Relaxed structures: I4/mcm RbN3(100) on P-3m1 CaZn2P2(10-11)

2 cells of RbN3(100) on 3 of CaZn2P2(10-11), with [01-1] along [1-10-1]; the film is strained by +3.6% and −4.0% in the plane and +0.2% along its normal. The learned potential PET-MAD placed the film on the substrate, for up to three pairs of terminations. DFT then relaxed up to 6 Å on each side of the interface, with the rest of the substrate held and the rest of the film rigid, and the same atoms of each slab alone.

The interface (24 Ca, 72 N, 48 P, 24 Rb and 48 Zn atoms), relaxed in r2SCAN+rVV10:
216
Lattice="-6.0056 -7.6242 0 6.0056 -7.6242 0 0 0 56" pbc="T T F"
Zn -4.005 -6.705 6.921
Zn -0.001 -6.705 6.921
Zn 4.003 -6.705 6.921
P -0.001 -13.14 7.083
P -2.003 -5.516 7.083
P 2.001 -5.516 7.083
Ca -2.006 -11.048 7.358
Ca 1.998 -11.048 7.358
Ca -0.004 -3.424 7.358
P -4.008 -8.964 7.503
P -0.005 -8.964 7.503
P 3.999 -8.964 7.503
Zn -2.005 -7.917 8.371
Zn 1.999 -7.917 8.371
Zn -0.003 -0.292 8.371
Zn 0.001 -12.77 9.495
Zn -2.001 -5.146 9.495
Zn 2.002 -5.146 9.495
P -2.003 -11.589 10.21
P 2 -11.589 10.21
P -0.001 -3.965 10.21
Ca -4.006 -9.467 10.438
Ca -0.002 -9.467 10.438
Ca 4.002 -9.467 10.438
P -0.003 -14.98 10.689
P -2.004 -7.356 10.689
P 1.999 -7.356 10.689
Zn -4.004 -6.191 11.355
Zn 0 -6.191 11.355
Zn 4.004 -6.191 11.355
Zn -2.002 -11.154 12.592
Zn 2.002 -11.154 12.592
Zn 0 -3.53 12.592
P -4.004 -10.001 13.301
P 0 -10.001 13.301
P 4.004 -10.001 13.301
Ca -2.002 -7.884 13.517
Ca 2.002 -7.884 13.517
Ca 0 -0.26 13.517
P -4.004 -5.768 13.734
P 0 -5.768 13.734
P 4.004 -5.768 13.734
Zn 0 -12.239 14.443
Zn -2.002 -4.614 14.443
Zn 2.002 -4.614 14.443
Zn -4.004 -9.577 15.68
Zn 0 -9.577 15.68
Zn 4.004 -9.577 15.68
P -2.002 -8.424 16.389
P 2.002 -8.424 16.389
P 0 -0.8 16.389
Ca -4.004 -6.307 16.605
Ca 0 -6.307 16.605
Ca 4.004 -6.307 16.605
P 0 -11.815 16.822
P -2.002 -4.191 16.822
P 2.002 -4.191 16.822
Zn -2.002 -10.662 17.531
Zn 2.002 -10.662 17.531
Zn 0 -3.038 17.531
Zn -2.002 -8 18.768
Zn 2.002 -8 18.768
Zn 0 -0.376 18.768
P -4.004 -6.847 19.477
P 0 -6.847 19.477
P 4.004 -6.847 19.477
Ca 0 -12.355 19.693
Ca -2.002 -4.731 19.693
Ca 2.002 -4.731 19.693
P -2.002 -10.238 19.91
P 2.002 -10.238 19.91
P 0 -2.614 19.91
Zn -4.004 -9.085 20.619
Zn 0 -9.085 20.619
Zn 4.004 -9.085 20.619
Zn -4.004 -6.424 21.856
Zn 0 -6.424 21.856
Zn 4.004 -6.424 21.856
P 0 -12.895 22.565
P -2.002 -5.27 22.565
P 2.002 -5.27 22.565
Ca -2.002 -10.778 22.782
Ca 2.002 -10.778 22.782
Ca 0 -3.154 22.782
P -4.004 -8.661 22.998
P 0 -8.661 22.998
P 4.004 -8.661 22.998
Zn 0 -15.132 23.707
Zn -2.002 -7.508 23.707
Zn 2.002 -7.508 23.707
Zn 0.004 -12.473 24.939
Zn 1.989 -4.868 24.946
Zn -1.998 -4.845 24.936
P -2.004 -11.34 25.622
P 2.007 -11.29 25.617
P -0.009 -3.699 25.642
Ca -4.009 -9.204 25.86
Ca 0 -9.188 25.862
Ca 4.004 -9.188 25.884
P -0.001 -14.714 26.077
P -1.988 -7.075 26.098
P 1.987 -7.081 26.126
Zn -4.002 -5.913 26.732
Zn 4 -5.946 26.812
Zn 0 -5.891 26.865
Zn -2.04 -10.747 27.913
Zn 2.04 -10.751 27.955
Zn -0.011 -3.171 27.981
P -4.004 -9.729 28.763
P -0.032 -9.714 28.792
P 4.022 -9.681 28.86
Ca -5.949 -7.621 28.957
Ca -2.043 -7.586 28.969
Ca 1.97 -7.628 29.08
P -4.02 -5.499 29.083
Zn -0.019 -11.999 29.216
P 4.014 -5.588 29.208
P -0.014 -5.461 29.298
Zn -2.082 -4.295 29.606
Zn 2.069 -4.3 29.612
N -3.885 -7.755 31.532
N -5.051 -7.738 31.457
N 1.656 -7.927 31.555
N -2.711 -7.771 31.556
N -2.63 -4.213 31.855
N 2.821 -3.912 31.85
Rb -0.708 -9.85 32.173
Rb -0.802 -2.138 32.419
Rb -0.96 -13.48 32.539
N 2.397 -11.795 32.497
N 2.34 -7.895 32.506
Rb -0.538 -6.048 32.54
N 2.044 -3.943 32.727
N 1.423 -11.753 33.162
N 3.024 -7.862 33.465
N 1.251 -3.979 33.603
N -0.109 -8.02 34.738
N -1.664 -11.559 34.8
N -0.011 -0.217 34.8
N -1.663 -4.125 34.877
Rb 2.166 -9.787 35.604
N -0.913 -7.929 35.592
N 5.181 -7.853 35.649
Rb -3.919 -5.892 35.638
N -0.862 -11.597 35.657
Rb -3.915 -9.787 35.739
Rb 2.135 -5.971 35.694
N -0.863 -4.093 35.735
N -1.719 -7.836 36.444
N -0.06 -11.636 36.519
N 4.364 -7.863 36.495
N -0.056 -4.061 36.593
N -4.701 -7.852 37.945
N 1.305 -7.852 37.945
N -3.071 -4.04 37.945
N 2.934 -4.04 37.945
Rb -0.884 -13.57 38.803
N 2.119 -11.664 38.802
Rb -0.883 -9.758 38.801
N -3.885 -7.852 38.802
N 2.12 -7.852 38.802
Rb -0.884 -5.946 38.803
N 2.119 -4.04 38.802
Rb -0.882 -2.134 38.801
N 1.304 -11.664 39.659
N -3.07 -7.853 39.659
N 2.935 -7.853 39.659
N 1.304 -4.04 39.659
N -1.698 -11.664 41.08
N -0.069 -7.852 41.079
N -1.698 -4.04 41.08
N -0.069 -0.228 41.079
N -0.882 -11.664 41.936
Rb -3.886 -9.758 41.937
Rb 2.119 -9.758 41.937
N -0.884 -7.852 41.936
N 5.122 -7.852 41.936
Rb -3.885 -5.946 41.936
Rb 2.12 -5.946 41.936
N -0.882 -4.04 41.936
N -0.067 -11.665 42.793
N -1.699 -7.852 42.793
N 4.306 -7.852 42.793
N -0.067 -4.04 42.793
N -4.701 -7.852 44.214
N 1.305 -7.852 44.214
N -3.071 -4.04 44.214
N 2.934 -4.04 44.214
Rb -0.889 -13.577 45.108
N 2.133 -11.675 45.073
Rb -0.88 -9.765 45.105
N -3.9 -7.861 45.074
N 2.105 -7.861 45.074
Rb -0.889 -5.952 45.108
N 2.133 -4.05 45.073
Rb -0.88 -2.14 45.105
N 1.331 -11.685 45.933
N -3.1 -7.87 45.935
N 2.906 -7.87 45.935
N 1.331 -4.061 45.933
N -1.723 -11.663 47.43
N -0.036 -7.86 47.436
N -1.723 -4.039 47.43
N -0.036 -0.236 47.436
N -0.84 -11.678 48.218
Rb -3.896 -9.776 48.213
Rb 2.109 -9.776 48.213
N -0.927 -7.87 48.214
N 5.078 -7.87 48.214
Rb -3.88 -5.96 48.206
Rb 2.126 -5.96 48.206
N -0.84 -4.054 48.218
N 0.033 -11.693 48.995
N -1.81 -7.878 48.98
N 4.196 -7.878 48.98
N 0.033 -4.069 48.995

The strained slab of I4/mcm RbN3(100) alone (72 N and 24 Rb atoms), relaxed in r2SCAN+rVV10:
96
Lattice="-6.0056 -7.6242 0 6.0056 -7.6242 0 0 0 30.72" pbc="T T F"
N -4.862 -7.834 6.742
N 1.15 -7.831 6.738
N -2.99 -4.027 6.734
N 3.017 -4.017 6.735
N 2.137 -11.64 7.507
Rb -0.924 -9.73 7.547
N -3.98 -7.827 7.509
N 2.029 -7.825 7.509
Rb -0.913 -5.919 7.55
N 2.138 -4.01 7.506
Rb -0.929 -2.109 7.548
Rb -0.916 -13.541 7.551
N 1.247 -11.629 8.29
N -3.085 -7.819 8.288
N 2.92 -7.818 8.292
N 1.247 -4.004 8.288
N -1.714 -11.636 9.802
N -0.125 -7.825 9.802
N -1.714 -4.015 9.802
N -0.126 -0.202 9.802
Rb -3.92 -9.725 10.622
Rb 2.086 -9.725 10.624
Rb -3.926 -5.914 10.621
Rb 2.08 -5.912 10.622
N -0.908 -11.632 10.661
N -0.93 -7.82 10.661
N 5.074 -7.82 10.662
N -0.908 -4.009 10.661
N -0.103 -11.628 11.519
N -1.736 -7.814 11.519
N 4.269 -7.814 11.52
N -0.103 -4.003 11.518
N -4.737 -7.818 12.942
N 1.269 -7.818 12.942
N -3.107 -4.006 12.942
N 2.898 -4.006 12.942
Rb -0.92 -13.536 13.799
N 2.083 -11.63 13.799
Rb -0.919 -9.724 13.798
N -3.921 -7.818 13.799
N 2.084 -7.818 13.799
Rb -0.92 -5.911 13.799
N 2.083 -4.006 13.799
Rb -0.919 -2.1 13.798
N 1.267 -11.63 14.655
N -3.106 -7.819 14.655
N 2.899 -7.818 14.655
N 1.268 -4.006 14.655
N -1.734 -11.63 16.076
N -0.105 -7.818 16.076
N -1.734 -4.005 16.076
N -0.105 -0.194 16.076
N -0.919 -11.63 16.933
Rb -3.923 -9.724 16.934
Rb 2.083 -9.724 16.934
N -0.92 -7.818 16.933
N 5.086 -7.818 16.933
Rb -3.921 -5.912 16.932
Rb 2.084 -5.912 16.932
N -0.919 -4.006 16.933
N -0.103 -11.631 17.79
N -1.735 -7.818 17.79
N 4.27 -7.818 17.79
N -0.103 -4.006 17.79
N -4.737 -7.818 19.21
N 1.269 -7.818 19.21
N -3.107 -4.006 19.21
N 2.898 -4.006 19.21
Rb -0.926 -13.543 20.105
N 2.096 -11.641 20.069
Rb -0.916 -9.731 20.101
N -3.937 -7.827 20.071
N 2.069 -7.827 20.071
Rb -0.925 -5.918 20.105
N 2.096 -4.016 20.069
Rb -0.916 -2.106 20.101
N 1.295 -11.651 20.929
N -3.136 -7.836 20.932
N 2.87 -7.836 20.932
N 1.295 -4.027 20.929
N -1.759 -11.629 22.427
N -0.072 -7.826 22.433
N -1.759 -4.005 22.427
N -0.072 -0.202 22.433
N -0.876 -11.644 23.215
Rb -3.932 -9.742 23.209
Rb 2.073 -9.742 23.209
N -0.963 -7.836 23.21
N 5.042 -7.836 23.21
Rb -3.916 -5.926 23.203
Rb 2.09 -5.926 23.203
N -0.876 -4.02 23.215
N -0.003 -11.659 23.991
N -1.846 -7.844 23.976
N 4.16 -7.844 23.976
N -0.003 -4.035 23.991
